Relaxed structures: Fm-3m Ag(111) on Fddd TiGe2(001)

3 cells of Ag(111) on 1 of TiGe2(001), with [11-2] along [110]; the film is strained by +0.3% and −0.8% in the plane and +0.4% along its normal. The learned potential PET-MAD placed the film on the substrate, for up to three pairs of terminations. DFT then relaxed up to 6 Å on each side of the interface, with the rest of the substrate held and the rest of the film rigid, and the same atoms of each slab alone.

The interface (Ag15Ge12Ti6), relaxed in r2SCAN+rVV10:
33
Lattice="4.9729 0 0 2.4436 4.3312 0 0 0 35.84" pbc="T T F"
Ge 2.481 1.595 6.572
Ge 4.94 2.739 6.578
Ti 2.443 4.328 6.737
Ge 4.912 1.434 8.816
Ge 2.506 2.889 8.816
Ti 4.93 4.33 8.759
Ge 1.262 0.734 10.954
Ti 3.708 2.166 10.973
Ge 6.152 3.595 10.953
Ge 3.716 0.711 13.144
Ti 1.225 2.163 13.142
Ge 3.696 3.622 13.146
Ge 2.481 1.468 15.345
Ge 4.944 2.865 15.336
Ti 7.41 4.328 15.331
Ti 4.961 4.32 17.435
Ge 5.032 1.426 17.615
Ge 2.437 2.923 17.609
Ag 0.965 0.081 19.929
Ag 3.436 1.525 19.857
Ag 5.908 2.981 19.91
Ag 2.635 0.069 22.235
Ag 5.095 1.516 22.262
Ag 2.607 2.943 22.262
Ag 4.3 0.036 24.613
Ag 1.799 1.48 24.613
Ag 4.271 2.924 24.613
Ag 0.988 0.029 26.969
Ag 3.46 1.473 26.969
Ag 5.932 2.917 26.969
Ag 2.647 0.029 29.335
Ag 5.119 1.473 29.335
Ag 2.618 2.917 29.335

The strained slab of Fm-3m Ag(111) alone (Ag15), relaxed in r2SCAN+rVV10:
15
Lattice="4.9729 0 0 2.4436 4.3312 0 0 0 23.04" pbc="T T F"
Ag 0.958 0.071 6.798
Ag 3.429 1.516 6.798
Ag 5.9 2.96 6.797
Ag 2.626 0.057 9.168
Ag 5.097 1.501 9.166
Ag 2.596 2.943 9.168
Ag 4.292 0.045 11.52
Ag 1.791 1.488 11.52
Ag 4.264 2.932 11.52
Ag 0.98 0.037 13.876
Ag 3.452 1.481 13.876
Ag 5.925 2.925 13.876
Ag 2.639 0.037 16.243
Ag 5.111 1.481 16.243
Ag 2.611 2.925 16.243
